Relaxed point defects in SiO2 (Cc)

Each is one defect in a periodic cell, named by the atoms that it adds and removes. Nearby atoms may have rearranged, and its site needn't be the most stable one. Unless it was free, the lattice is the bulk crystal's, which may come from another functional.

One interstitial H atom (HO96Si48, net moment 1 μB), relaxed in r2SCAN with the lattice free:
145
Lattice="-9.2783 2.5097 0.0029 -18.5551 -5.0136 0.0057 2.7593 -2.5084 22.9368" pbc="T T T"
O -12.834 -2.514 0.225
O -3.557 -0.017 0.224
O -17.317 -0.805 0.32
O -8.037 1.7 0.302
O -15.432 -2.617 0.511
O -6.159 -0.12 0.505
Si -16.989 -2.312 0.788
Si -7.714 0.196 0.782
O -1.098 0.061 1.14
O -10.382 -2.443 1.151
Si -11.918 -2.738 1.535
Si -2.633 -0.234 1.529
O -12.039 0.753 2.05
O -21.33 -1.748 2.062
O -17.284 -2.501 2.357
O -8.006 0.02 2.352
O -21.644 -4.261 2.726
O -12.377 -1.752 2.725
Si -21.817 -2.741 3.235
Si -12.54 -0.229 3.228
O -23.365 -2.459 3.565
O -14.086 0.067 3.553
Si -16.984 -2.217 3.912
Si -7.711 0.295 3.91
O -25.816 -3.186 4.139
O -16.533 -0.683 4.125
O -15.808 -3.189 4.441
O -6.539 -0.682 4.438
Si -15.322 -4.723 4.561
O -20.952 -2.512 4.571
Si -6.045 -2.213 4.551
O -11.68 -0.001 4.567
O -18.329 -2.479 4.734
O -9.059 0.029 4.727
Si -19.685 -2.77 5.528
Si -10.413 -0.262 5.523
O -19.658 -4.3 6.038
O -10.385 -1.793 6.03
O -24.134 -2.502 6.079
O -14.858 0.003 6.068
O -19.801 -1.793 6.808
O -10.527 0.713 6.805
Si -10.811 -2.775 7.237
Si -1.533 -0.269 7.237
O -12.378 -2.569 7.54
O -3.099 -0.058 7.539
Si -24.421 -2.706 7.649
Si -15.143 -0.2 7.639
O -16.705 -4.937 7.947
O -7.427 -2.43 7.94
O -14.802 -1.715 8.066
O -5.524 0.792 8.071
O -14.205 -4.222 8.507
Si -13.631 -2.714 8.542
O -4.926 -1.716 8.497
Si -4.352 -0.209 8.541
O -19.248 -4.963 8.584
O -9.971 -2.451 8.577
Si -8.482 -2.197 9.144
Si -17.76 -4.705 9.151
O -17.643 -3.186 9.673
O -8.361 -0.679 9.667
O -13.18 -2.347 10.039
O -3.902 0.151 10.04
O -17.458 -5.692 10.39
O -8.182 -3.185 10.383
Si -17.48 -2.193 10.931
Si -8.199 0.312 10.928
O -11.928 -4.202 11.414
O -2.647 -1.696 11.422
Si -12.519 -2.702 11.459
Si -3.241 -0.197 11.461
O -16.093 -2.496 11.691
O -6.811 0.007 11.687
O -20.574 -4.203 11.783
O -11.295 -1.699 11.778
O -18.696 -2.384 11.974
O -9.414 0.118 11.97
Si -20.252 -2.694 12.249
Si -10.969 -0.192 12.249
O -13.637 -2.571 12.614
O -4.359 -0.065 12.617
Si -15.173 -2.271 12.997
Si -5.896 0.234 12.996
O -15.303 -5.764 13.509
O -6.022 -3.256 13.506
O -20.548 -2.503 13.818
O -11.258 -0.009 13.819
O -15.631 -3.254 14.191
O -6.357 -0.749 14.189
Si -15.797 -4.779 14.689
Si -6.516 -2.274 14.688
O -17.344 -5.071 15.016
O -8.059 -2.574 15.022
Si -20.247 -2.796 15.371
Si -10.959 -0.293 15.374
O -19.797 -4.333 15.571
O -10.504 -1.826 15.589
O -9.793 -4.337 15.903
O -0.512 -1.824 15.904
Si -18.584 -5.301 16.012
O -14.934 -5.013 16.026
Si -9.297 -2.806 16.02
O -5.648 -2.504 16.023
O -12.312 -5.048 16.195
O -3.028 -2.55 16.192
Si -13.67 -4.756 16.987
Si -4.383 -2.25 16.983
O -18.127 -4.991 17.525
O -13.643 -3.227 17.498
O -8.836 -2.516 17.536
O -4.346 -0.719 17.489
O -13.789 -5.735 18.266
O -4.505 -3.225 18.264
Si -23.338 -4.755 18.701
Si -14.068 -2.242 18.703
O -15.634 -2.449 19.009
O -6.347 0.029 18.998
Si -18.394 -4.809 19.101
Si -9.121 -2.309 19.106
O -19.95 -5.097 19.424
O -10.682 -2.587 19.413
O -18.056 -3.298 19.544
O -8.78 -0.793 19.531
O -17.434 -5.809 19.929
O -22.497 -5.07 20.042
Si -7.606 -4.807 20.011
O -8.181 -3.3 19.968
O -13.227 -2.563 20.043
Si 1.678 -2.308 19.992
Si -21.013 -5.323 20.621
Si -11.741 -2.817 20.614
O -11.622 -4.334 21.14
O -2.342 -1.827 21.143
O -16.432 -2.656 21.512
O -7.159 -0.144 21.5
O -20.73 -4.332 21.861
O -11.446 -1.829 21.854
Si -11.462 -5.324 22.402
H -17.95 -5.046 22.442
Si -2.185 -2.822 22.4
Si -15.776 -7.323 22.926
O -15.177 -5.827 22.892
Si -6.502 -4.819 22.935
O -5.912 -3.319 22.896

One interstitial He atom (HeO96Si48), relaxed in r2SCAN with the lattice free:
145
Lattice="-9.2753 2.5063 0.0029 -18.5521 -5.0182 0.0062 2.7575 -2.5081 22.9329" pbc="T T T"
O -12.828 -2.523 0.213
O -3.552 -0.011 0.215
O -17.31 -0.813 0.31
O -8.032 1.694 0.307
O -15.43 -2.631 0.506
O -6.155 -0.126 0.499
Si -16.986 -2.319 0.784
Si -7.711 0.184 0.771
O -10.376 -2.441 1.143
O -1.099 0.057 1.144
Si -11.912 -2.747 1.522
Si -2.636 -0.24 1.524
O -21.311 -1.767 2.033
O -12.045 0.742 2.037
O -8.011 -0.012 2.338
O -17.277 -2.5 2.354
O -21.647 -4.274 2.722
O -12.376 -1.767 2.716
Si -21.809 -2.747 3.216
Si -12.536 -0.243 3.218
O -23.354 -2.447 3.54
O -14.08 0.053 3.553
Si -16.979 -2.218 3.91
Si -7.705 0.289 3.889
O -25.806 -3.193 4.087
O -16.527 -0.685 4.127
O -15.808 -3.195 4.439
O -6.531 -0.681 4.426
Si -15.321 -4.731 4.534
Si -6.041 -2.213 4.549
O -20.947 -2.512 4.552
O -11.667 -0.015 4.552
O -18.325 -2.479 4.731
O -9.046 0.04 4.721
Si -19.686 -2.771 5.517
Si -10.402 -0.263 5.512
O -19.661 -4.302 6.024
O -24.142 -2.544 6.048
O -10.36 -1.794 6.021
O -14.853 0.009 6.068
O -19.81 -1.796 6.798
O -10.527 0.712 6.793
Si -10.802 -2.771 7.226
Si -1.533 -0.267 7.225
O -12.367 -2.538 7.524
O -3.098 -0.056 7.535
Si -24.411 -2.719 7.624
Si -15.137 -0.199 7.639
O -16.693 -4.937 7.94
O -7.423 -2.426 7.943
O -14.798 -1.715 8.064
O -5.522 0.79 8.069
O -14.18 -4.223 8.449
Si -13.62 -2.713 8.522
O -4.92 -1.716 8.498
Si -4.348 -0.208 8.539
O -19.24 -4.964 8.568
O -9.966 -2.459 8.571
Si -17.754 -4.71 9.14
Si -8.481 -2.201 9.145
O -17.634 -3.192 9.666
O -8.367 -0.684 9.673
O -13.175 -2.374 10.028
O -3.897 0.154 10.037
O -17.463 -5.699 10.38
O -8.184 -3.191 10.383
Si -17.473 -2.203 10.928
Si -8.206 0.311 10.93
He -14.682 -5.008 10.981
O -11.915 -4.21 11.419
O -2.661 -1.701 11.422
Si -12.512 -2.713 11.451
Si -3.246 -0.199 11.462
O -16.085 -2.504 11.685
O -6.821 0.009 11.694
O -20.572 -4.217 11.79
O -11.292 -1.703 11.765
O -18.684 -2.404 11.973
O -9.422 0.123 11.972
Si -10.976 -0.198 12.247
Si -20.24 -2.709 12.254
O -13.631 -2.578 12.606
O -4.367 -0.064 12.614
Si -15.166 -2.28 12.992
Si -5.904 0.227 13.003
O -15.309 -5.779 13.533
O -6.022 -3.263 13.503
O -20.531 -2.519 13.823
O -11.271 -0.024 13.818
O -15.623 -3.263 14.187
O -6.362 -0.761 14.191
Si -15.801 -4.781 14.699
Si -6.518 -2.287 14.688
O -17.351 -5.059 15.021
O -8.061 -2.589 15.022
Si -20.246 -2.805 15.38
Si -10.962 -0.299 15.373
O -19.803 -4.341 15.6
O -10.507 -1.832 15.59
O -9.799 -4.342 15.918
O -0.511 -1.828 15.889
Si -18.584 -5.311 16.021
O -14.947 -5.008 16.043
Si -9.3 -2.811 16.023
O -5.648 -2.518 16.021
O -12.324 -5.047 16.186
O -3.026 -2.541 16.2
Si -13.673 -4.754 16.991
Si -4.389 -2.25 16.985
O -18.117 -5.026 17.536
O -13.637 -3.225 17.501
O -8.833 -2.512 17.536
O -4.369 -0.717 17.488
O -13.783 -5.733 18.27
O -4.509 -3.221 18.269
Si -23.347 -4.755 18.703
Si -14.068 -2.242 18.705
O -15.635 -2.454 19.005
O -6.362 0.055 19
Si -18.402 -4.82 19.106
Si -9.123 -2.311 19.106
O -19.964 -5.099 19.41
O -10.686 -2.593 19.405
O -18.061 -3.304 19.532
O -8.785 -0.796 19.536
O -17.463 -5.812 19.968
O -22.508 -5.081 20.043
Si -7.613 -4.813 20.004
O -8.186 -3.305 19.968
O -13.229 -2.563 20.047
Si 1.664 -2.301 20.003
Si -21.02 -5.334 20.612
Si -11.741 -2.823 20.61
O -11.625 -4.343 21.132
O -2.346 -1.834 21.129
O -16.438 -2.676 21.504
O -7.158 -0.157 21.503
O -11.436 -1.837 21.849
O -20.723 -4.346 21.852
Si -11.461 -5.334 22.392
Si -2.181 -2.825 22.389
Si -15.775 -7.333 22.928
O -15.185 -5.833 22.892
Si -6.501 -4.824 22.919
O -5.908 -3.325 22.869

One interstitial Zn atom (O96Si48Zn), relaxed in r2SCAN with the lattice free:
145
Lattice="-9.3008 2.4972 0.0047 -18.6288 -5.0949 0.0215 2.7491 -2.5426 23.0734" pbc="T T T"
O -12.994 -2.696 0.122
Si -9.422 -2.319 0.15
Si -18.666 -4.907 0.17
O -8.823 -0.824 0.168
O -6.263 -0.152 0.202
O -3.652 0.128 0.238
O -15.603 -2.605 0.305
O -18.16 -3.4 0.44
O -8.105 1.683 0.43
O -17.545 -0.849 0.552
Si -7.715 0.164 0.802
Si -17.054 -2.336 0.942
O -10.627 -2.441 1.214
O -1.227 -0.144 1.184
Si -12.172 -2.803 1.503
Si -2.791 -0.247 1.549
O -12.416 0.744 2.027
O -21.567 -1.811 2.083
O -7.659 -0.047 2.394
O -16.883 -2.455 2.528
O -12.763 -1.788 2.609
O -21.782 -4.33 2.775
Si -12.84 -0.287 3.192
Si -22 -2.81 3.271
O -23.553 -2.569 3.631
O -14.356 0.017 3.643
Si -7.756 0.216 3.975
Si -16.994 -2.348 4.121
O -25.954 -3.365 4.347
O -9.274 -0.01 4.443
O -18.5 -2.695 4.549
O -11.879 -0.134 4.471
O -21.115 -2.55 4.591
O -16.643 -0.855 4.619
Si -24.715 -2.405 4.737
O -6.762 -0.796 4.743
O -15.944 -3.38 4.786
Si -6.147 -2.285 4.806
Si -10.553 -0.323 5.36
Si -19.802 -2.863 5.47
O -10.451 -1.836 5.913
O -19.828 -4.374 6.027
O -24.114 -2.786 6.184
O -14.734 0.011 6.244
O -10.615 0.674 6.627
O -19.764 -1.84 6.718
Si -10.801 -2.819 7.144
Si -1.555 -0.329 7.173
O -12.368 -2.675 7.497
O -3.093 -0.133 7.603
Si -24.414 -2.858 7.765
Si -15.068 -0.244 7.802
O -16.68 -5.059 8.013
O -7.342 -2.476 8.03
O -14.73 -1.766 8.205
O -5.462 0.757 8.288
O -19.257 -5.199 8.494
O -14.179 -4.299 8.548
O -9.935 -2.458 8.454
Si -13.559 -2.81 8.577
O -4.867 -1.757 8.711
Si -4.274 -0.254 8.692
Si -17.821 -4.872 9.14
Si -8.493 -2.268 9.144
O -17.81 -3.339 9.639
O -8.404 -0.773 9.734
O -12.988 -2.487 10.042
O -3.724 0.136 10.149
O -17.558 -5.837 10.407
O -8.3 -3.319 10.35
Si -17.551 -2.344 10.878
Si -8.208 0.246 10.964
Si -12.472 -2.766 11.535
O -16.101 -2.661 11.52
O -11.893 -4.269 11.619
O -2.594 -1.714 11.612
Si -3.18 -0.213 11.62
O -6.791 -0.033 11.681
O -11.281 -1.744 11.913
O -20.621 -4.294 12.044
O -18.674 -2.542 12.016
O -9.379 0.059 12.059
Si -20.214 -2.779 12.418
Si -10.926 -0.246 12.394
O -13.691 -2.572 12.574
O -4.374 -0.091 12.698
Si -15.261 -2.366 12.87
Si -5.928 0.167 13.031
O -6.252 -3.342 13.322
O -15.441 -5.918 13.585
O -11.055 -5.012 13.989
O -11.16 -0.081 13.976
O -15.706 -3.354 14.062
O -6.403 -0.865 14.178
Si -6.529 -2.414 14.613
Si -15.869 -4.827 14.691
O -17.408 -5.038 15.105
O -8.014 -2.677 15.169
Si -10.871 -0.273 15.546
Si -20.219 -2.786 15.571
O -5.452 -2.787 15.749
O -10.394 -1.785 15.835
O -19.817 -4.324 15.854
O -14.957 -4.972 16.003
O -0.425 -1.746 16.034
Si -18.576 -5.306 16.177
O -12.34 -4.984 16.232
O -9.79 -4.315 16.2
Si -9.212 -2.808 16.232
O -2.915 -2.479 16.359
Si -4.416 -2.357 16.902
Si -13.722 -4.83 17.018
O -4.705 -0.836 17.341
O -18.02 -5.039 17.669
O -13.739 -3.379 17.711
O -8.653 -2.483 17.714
O -13.84 -5.968 18.149
O -4.599 -3.302 18.191
Si -23.511 -4.962 18.637
Si -14.108 -2.272 18.816
O -6.405 0.038 19.132
Si -18.404 -4.859 19.225
O -15.644 -2.439 19.259
Si -9.06 -2.319 19.267
O -19.988 -5.107 19.416
O -10.644 -2.605 19.424
O -18.052 -3.365 19.714
O -22.545 -5.406 19.846
O -8.756 -0.833 19.801
O -17.568 -5.898 20.129
O -13.162 -2.417 20.119
Si -7.621 -4.839 20.229
O -8.212 -3.342 20.181
Si 1.702 -2.28 20.196
Si -21.099 -5.429 20.546
Si -11.683 -2.783 20.651
Zn -14.67 -4.98 20.765
O -2.227 -1.806 21.13
O -11.621 -4.306 21.17
O -7.102 -0.039 21.71
O -21.018 -4.364 21.752
O -16.523 -2.693 21.751
O -11.3 -1.813 21.88
Si -11.623 -5.381 22.372
Si -2.174 -2.794 22.399

One interstitial Na atom (NaO96Si48), relaxed in r2SCAN with the lattice free:
145
Lattice="-9.2604 2.4841 0.0074 -18.5471 -5.0659 0.0278 2.7299 -2.5308 22.9226" pbc="T T T"
Si -9.315 -2.349 0.05
Si -18.57 -4.94 0.102
O -18.104 -3.386 0.126
O -15.521 -2.779 0.243
O -12.876 -2.515 0.248
O -3.537 0.109 0.182
O -6.15 -0.182 0.334
O -8.022 1.649 0.347
O -17.362 -0.887 0.361
Si -16.988 -2.399 0.783
Si -7.673 0.121 0.754
O -10.439 -2.458 1.214
O -1.149 -0.087 1.216
Si -2.721 -0.266 1.55
Si -11.988 -2.734 1.586
O -21.4 -1.819 2.014
O -12.271 0.708 2.025
O -7.82 -0.104 2.332
O -16.99 -2.564 2.372
O -21.704 -4.312 2.748
O -12.477 -1.79 2.786
Si -21.904 -2.784 3.237
Si -12.699 -0.255 3.256
O -23.455 -2.496 3.545
O -14.252 -0.01 3.581
Si -7.757 0.222 3.907
Si -16.997 -2.323 3.961
O -25.86 -3.314 4.186
O -16.636 -0.794 4.321
O -18.468 -2.641 4.502
O -9.221 0.001 4.509
Si -15.385 -4.829 4.621
O -15.907 -3.303 4.64
O -21.066 -2.518 4.58
O -6.688 -0.76 4.615
O -11.826 0.032 4.574
Si -6.157 -2.282 4.668
Si -10.496 -0.268 5.439
Si -19.743 -2.83 5.451
O -10.459 -1.799 5.942
O -19.745 -4.346 5.991
O -24.11 -2.722 6.099
O -14.826 -0.094 6.142
O -19.708 -1.822 6.708
O -10.489 0.698 6.73
Si -10.819 -2.802 7.155
Si -1.566 -0.275 7.178
O -12.393 -2.678 7.473
O -3.135 -0.129 7.504
Si -24.402 -2.853 7.68
Si -15.115 -0.297 7.715
O -16.7 -5.022 7.962
O -7.416 -2.49 7.991
O -14.784 -1.814 8.14
O -5.541 0.708 8.133
O -19.26 -4.999 8.531
O -14.185 -4.331 8.498
Si -13.596 -2.829 8.537
O -9.987 -2.452 8.49
O -4.908 -1.791 8.563
Si -4.341 -0.279 8.562
Si -17.783 -4.773 9.138
Si -8.527 -2.236 9.138
O -17.656 -3.255 9.662
O -8.413 -0.721 9.669
O -13.065 -2.488 10.012
O -3.819 0.106 10.03
O -17.536 -5.76 10.389
O -8.309 -3.231 10.387
Si -17.48 -2.267 10.923
Si -8.216 0.274 10.92
O -2.638 -1.763 11.447
O -11.878 -4.3 11.486
Si -12.457 -2.795 11.465
Si -3.201 -0.253 11.467
O -16.043 -2.513 11.611
O -6.79 -0.004 11.62
O -20.517 -4.332 11.837
O -11.239 -1.785 11.793
O -18.629 -2.524 12.028
O -9.383 0.06 12.017
Si -20.185 -2.828 12.312
Si -10.938 -0.278 12.283
O -13.608 -2.621 12.582
O -4.346 -0.097 12.592
Si -15.145 -2.3 12.936
Si -5.885 0.224 12.937
O -15.292 -5.791 13.444
O -6.007 -3.255 13.435
O -20.471 -2.655 13.885
O -11.255 -0.113 13.854
O -15.636 -3.278 14.124
O -6.366 -0.745 14.135
Si -15.757 -4.804 14.631
Si -6.488 -2.276 14.624
O -17.29 -5.118 15.009
O -8.026 -2.59 14.98
Si -20.157 -2.874 15.446
Si -10.917 -0.343 15.41
O -19.715 -4.4 15.732
O -10.468 -1.874 15.663
O -14.842 -5.024 15.935
O -9.707 -4.377 15.918
O -5.582 -2.503 15.934
O -0.449 -1.856 15.861
Si -18.488 -5.401 16.037
Si -9.225 -2.842 16.018
O -12.228 -5.047 16.269
O -2.967 -2.515 16.272
Si -13.638 -4.761 16.965
Si -4.383 -2.241 16.97
O -13.656 -3.232 17.481
O -8.687 -2.56 17.516
O -4.413 -0.713 17.496
O -17.938 -5.19 17.551
O -13.822 -5.733 18.243
O -4.579 -3.214 18.246
Si -23.349 -4.766 18.714
Si -14.058 -2.263 18.704
Si -18.374 -4.907 19.067
O -15.598 -2.529 19.098
Si -9.066 -2.36 19.064
O -6.356 0.115 19.068
O -19.963 -5.169 19.248
O -10.646 -2.633 19.275
O -18.041 -3.394 19.515
O -8.753 -0.845 19.521
O -22.471 -5.062 20.048
Si -7.629 -4.87 20.034
O -8.194 -3.361 19.99
O -13.162 -2.554 20.017
Si 1.638 -2.318 20.042
O -17.564 -5.883 20.107
Si -20.965 -5.38 20.504
Si -11.659 -2.843 20.518
O -11.541 -4.367 21.034
O -2.286 -1.826 21.02
O -16.549 -2.793 21.574
O -7.219 -0.202 21.564
O -20.485 -4.406 21.726
O -11.277 -1.857 21.743
Si -11.456 -5.373 22.282
Si -2.153 -2.831 22.278
Na -18.168 -5.181 22.424
O -5.974 -3.389 22.899

One interstitial N atom (NO96Si48, net moment 1 μB), relaxed in r2SCAN with the lattice free:
145
Lattice="-9.2856 2.4984 0.007 -18.5822 -5.0377 0.0081 2.7528 -2.4923 22.9332" pbc="T T T"
Si -18.608 -4.844 0.037
Si -9.275 -2.346 0.016
O -12.861 -2.488 0.243
O -3.58 -0.043 0.177
O -17.331 -0.845 0.338
O -8.096 1.681 0.36
O -15.468 -2.684 0.464
O -6.184 -0.103 0.473
Si -17.01 -2.359 0.792
Si -7.735 0.175 0.801
O -10.402 -2.501 1.16
O -1.156 0.077 1.175
Si -11.946 -2.759 1.546
Si -2.699 -0.243 1.515
O -21.41 -1.785 2.048
O -12.109 0.733 2.04
O -17.252 -2.548 2.368
O -7.975 -0.028 2.375
O -21.791 -4.295 2.692
O -12.371 -1.774 2.75
Si -21.911 -2.776 3.221
Si -12.57 -0.249 3.236
O -23.445 -2.456 3.58
O -14.121 0.008 3.573
Si -17.027 -2.251 3.933
Si -7.714 0.251 3.938
O -25.864 -3.251 4.186
O -16.569 -0.72 4.157
O -15.893 -3.233 4.526
O -21.028 -2.586 4.548
O -6.544 -0.718 4.483
Si -15.377 -4.759 4.605
Si -6.062 -2.255 4.579
O -11.698 0.017 4.562
O -18.415 -2.491 4.687
O -9.077 -0.03 4.72
Si -19.753 -2.816 5.499
Si -10.438 -0.287 5.517
O -19.691 -4.344 6.013
O -10.45 -1.822 6.008
O -24.169 -2.564 6.115
O -14.87 -0.066 6.093
O -19.882 -1.84 6.776
O -10.521 0.687 6.802
Si -10.866 -2.811 7.213
Si -1.535 -0.283 7.218
O -12.426 -2.592 7.536
O -3.109 -0.091 7.505
Si -24.448 -2.753 7.691
Si -15.166 -0.241 7.666
O -7.444 -2.455 7.945
O -16.724 -4.968 7.99
O -14.838 -1.75 8.121
O -5.516 0.773 8.116
O -14.222 -4.255 8.537
O -10.005 -2.51 8.541
O -4.934 -1.738 8.503
Si -4.336 -0.239 8.541
O -19.282 -4.978 8.565
Si -13.653 -2.745 8.57
Si -8.529 -2.233 9.124
Si -17.806 -4.742 9.172
O -8.446 -0.705 9.626
O -17.692 -3.233 9.724
O -3.821 0.104 10.021
O -13.168 -2.378 10.055
O -17.541 -5.751 10.401
O -8.244 -3.205 10.378
Si -8.219 0.253 10.901
Si -17.527 -2.213 10.962
O -2.575 -1.721 11.443
O -11.972 -4.239 11.463
Si -12.54 -2.729 11.491
Si -3.195 -0.234 11.46
O -6.785 -0.074 11.565
O -16.128 -2.476 11.711
O -20.587 -4.241 11.824
O -11.302 -1.746 11.821
O -18.734 -2.397 12.02
O -9.372 0.023 12.007
Si -20.287 -2.73 12.298
Si -10.936 -0.248 12.289
O -13.673 -2.574 12.625
O -4.355 -0.128 12.576
Si -5.901 0.191 12.89
Si -15.206 -2.294 13.027
O -15.354 -5.797 13.325
O -6.051 -3.288 13.582
O -20.594 -2.548 13.87
O -11.219 -0.053 13.858
O -6.394 -0.741 14.106
O -15.68 -3.332 14.166
Si -15.753 -4.881 14.592
Si -6.537 -2.233 14.7
O -17.247 -5.226 15.059
O -8.084 -2.496 15.052
Si -20.185 -2.853 15.397
Si -10.954 -0.293 15.427
O -19.67 -4.373 15.524
O -10.548 -1.832 15.704
O -14.757 -5.205 15.815
O -9.747 -4.337 15.883
O -0.456 -1.858 15.939
Si -18.513 -5.376 16.027
O -5.664 -2.36 16.041
Si -9.301 -2.796 16.055
O -13.536 -2.482 16.17
O -2.997 -2.395 16.214
O -12.178 -5.191 16.345
Si -13.636 -4.867 16.907
Si -4.378 -2.179 16.985
N -13.72 -3.16 17.29
O -18.089 -5.035 17.547
O -4.351 -0.656 17.541
O -8.813 -2.558 17.574
O -13.909 -5.68 18.272
O -4.509 -3.153 18.279
Si -23.393 -4.723 18.744
Si -14.118 -2.174 18.693
O -15.676 -2.389 19.019
Si -18.413 -4.828 19.109
Si -9.138 -2.312 19.128
O -6.362 0.051 19.068
O -19.982 -5.099 19.388
O -10.711 -2.576 19.393
O -18.072 -3.314 19.544
O -8.798 -0.794 19.545
O -17.499 -5.823 19.995
Si -7.638 -4.799 20.033
O -8.239 -3.302 20.036
O -13.259 -2.634 19.974
Si 1.651 -2.294 20.035
O -22.516 -4.98 20.076
Si -21.028 -5.307 20.605
Si -11.775 -2.83 20.582
O -11.632 -4.337 21.125
O -2.373 -1.798 21.104
O -16.448 -2.688 21.523
O -7.214 -0.16 21.548
O -20.67 -4.344 21.85
O -11.535 -1.817 21.811
Si -11.469 -5.326 22.388
Si -2.226 -2.801 22.357
O -15.251 -5.841 22.925
O -5.942 -3.333 22.923

One interstitial B atom (BO96Si48, net moment 1 μB), relaxed in r2SCAN with the lattice free:
145
Lattice="-9.3149 2.5199 0.0661 -18.6247 -5.0207 0.0875 2.6422 -2.4139 23.0059" pbc="T T T"
Si -9.407 -2.229 0.122
O -8.768 -0.748 0.075
O -12.935 -2.518 0.249
O -3.616 -0.091 0.257
O -15.546 -2.448 0.411
O -8.069 1.758 0.385
O -17.532 -0.75 0.499
O -6.222 -0.094 0.525
Si -17.084 -2.259 0.839
Si -7.76 0.246 0.852
O -1.133 0.07 1.084
O -10.531 -2.325 1.278
Si -2.647 -0.235 1.537
Si -12.071 -2.687 1.599
O -21.477 -1.689 2.192
O -12.047 0.784 2.187
O -17.223 -2.555 2.412
O -7.991 0.077 2.43
O -21.697 -4.229 2.793
O -12.629 -1.708 2.753
Si -12.657 -0.195 3.315
Si -21.87 -2.73 3.36
O -14.175 0.237 3.638
O -23.401 -2.513 3.794
Si -16.966 -2.258 3.971
Si -7.773 0.348 3.997
O -16.569 -0.709 4.183
O -25.873 -3.17 4.339
O -15.774 -3.193 4.53
Si -6.105 -2.199 4.591
O -6.699 -0.7 4.59
Si -15.33 -4.736 4.7
O -20.937 -2.512 4.652
O -11.799 -0.109 4.671
O -9.19 0.19 4.721
O -18.316 -2.578 4.765
Si -19.664 -2.793 5.597
Si -10.474 -0.243 5.57
O -19.688 -4.31 6.144
O -10.273 -1.766 6.064
O -14.92 -0.033 6.145
O -24.225 -2.481 6.298
O -19.701 -1.779 6.852
O -10.634 0.714 6.859
Si -10.714 -2.785 7.236
Si -1.512 -0.272 7.254
O -12.301 -2.622 7.476
O -3.062 0.014 7.594
Si -15.122 -0.227 7.727
Si -24.437 -2.668 7.882
O -7.36 -2.527 8.044
O -14.692 -1.724 8.136
O -16.656 -4.857 8.199
O -5.483 0.83 8.216
O -4.874 -1.709 8.467
O -14.103 -4.214 8.609
Si -13.496 -2.718 8.554
O -9.914 -2.464 8.604
Si -4.307 -0.207 8.596
O -19.244 -5.049 8.66
Si -8.435 -2.253 9.219
Si -17.81 -4.747 9.327
O -8.267 -0.742 9.759
O -17.852 -3.254 9.927
O -12.899 -2.318 9.986
O -3.836 0.033 10.109
O -17.527 -5.779 10.532
O -8.203 -3.249 10.467
Si -8.089 0.242 11.027
Si -17.704 -2.211 11.143
O -2.214 -1.601 11.405
Si -12.567 -2.495 11.545
Si -3.147 -0.294 11.519
O -6.641 0.038 11.703
O -12.259 -4.047 11.854
O -11.257 -1.646 11.948
O -20.875 -4.053 12.022
O -16.378 -2.59 11.984
O -19.002 -2.227 12.099
O -9.192 -0.068 12.163
O -13.829 -1.917 12.373
Si -10.782 -0.172 12.397
Si -20.514 -2.581 12.542
O -4.289 -0.609 12.627
Si -5.72 0.01 13.024
Si -15.253 -2.191 13.067
O -24.059 -3.507 13.656
O -6.424 -3.41 13.801
O -11.109 0.086 13.949
O -17.07 -5.05 14.087
O -15.033 -3.424 14.087
O -20.631 -2.521 14.138
O -6.433 -0.832 14.202
Si -15.485 -4.909 14.473
B -18.295 -5.026 14.56
Si -6.843 -2.26 14.842
O -8.43 -2.31 15.13
Si -11.318 -0.164 15.524
Si -11.282 -5.069 15.673
O -3.566 -2.518 15.803
O -10.846 -1.656 15.913
O -15.231 -5.127 16.047
O -12.679 -4.509 16.233
O -10.052 -4.139 16.164
Si -9.576 -2.599 16.234
Si -19.171 -5.131 16.339
O -20.387 -4.04 16.315
O -6.109 -2.466 16.262
O -1.159 -1.618 16.328
Si -4.665 -2.242 16.946
Si -14.047 -4.667 17.063
O -4.534 -0.734 17.499
O -18.319 -4.887 17.704
O -14.395 -3.24 17.7
O -9.004 -2.317 17.714
O -13.913 -5.755 18.237
O -4.488 -3.259 18.185
Si -23.533 -4.742 18.787
Si -14.376 -2.121 18.855
O -6.468 0.118 19.075
Si -18.514 -4.668 19.29
Si -9.366 -2.072 19.265
O -15.883 -1.907 19.346
O -10.957 -2.256 19.488
O -20.05 -4.985 19.672
O -18.187 -3.144 19.693
O -8.937 -0.574 19.671
Si 1.62 -2.159 20.031
O -17.491 -5.64 20.082
O -22.648 -5.037 20.098
O -13.47 -2.556 20.115
Si -7.864 -4.556 20.215
O -8.594 -3.118 20.223
Si -11.965 -2.663 20.686
Si -21.198 -5.213 20.778
O -11.692 -4.183 21.155
O -2.465 -1.69 21.265
O -7.241 -0.021 21.59
O -16.757 -2.452 21.774
O -21.036 -4.171 21.998
O -11.757 -1.705 21.967
Si -11.662 -5.162 22.439
Si -2.369 -2.725 22.492
O -15.4 -5.694 23.043
Si -15.962 -7.205 23.062
